Relaxed structures: I4/mmm WSi2(110) on Im-3m W(111)

1 cell of WSi2(110) on 1 of W(111), with [1-1-1] along [10-1]; the film is strained by −0.7% and −1.4% in the plane and +0.4% along its normal. The learned potential PET-MAD placed the film on the substrate, for up to three pairs of terminations. DFT then relaxed up to 6 Å on each side of the interface, with the rest of the substrate held and the rest of the film rigid, and the same atoms of each slab alone.

The strained slab of I4/mmm WSi2(110) alone (12 Si and 6 W atoms), relaxed in r2SCAN+rVV10:
18
Lattice="4.4673 0 0 -2.2336 3.8688 0 0 0 25.6" pbc="T T F"
Si 2.087 1.248 7.049
Si 2.185 3.849 7.049
W -0.097 2.549 7.223
W 1.02 0.614 9.414
Si 3.256 1.905 9.353
Si 1.016 3.193 9.353
Si 2.138 1.259 11.651
W -0.097 2.549 11.664
Si 2.135 3.838 11.65
W 1.019 0.615 13.926
Si 3.26 1.906 13.926
Si 1.015 3.188 13.926
W -0.098 2.55 16.136
Si 2.137 1.259 16.211
Si 2.135 3.838 16.213
W 1.023 0.612 18.346
Si 3.277 1.915 18.518
Si 0.997 3.18 18.515
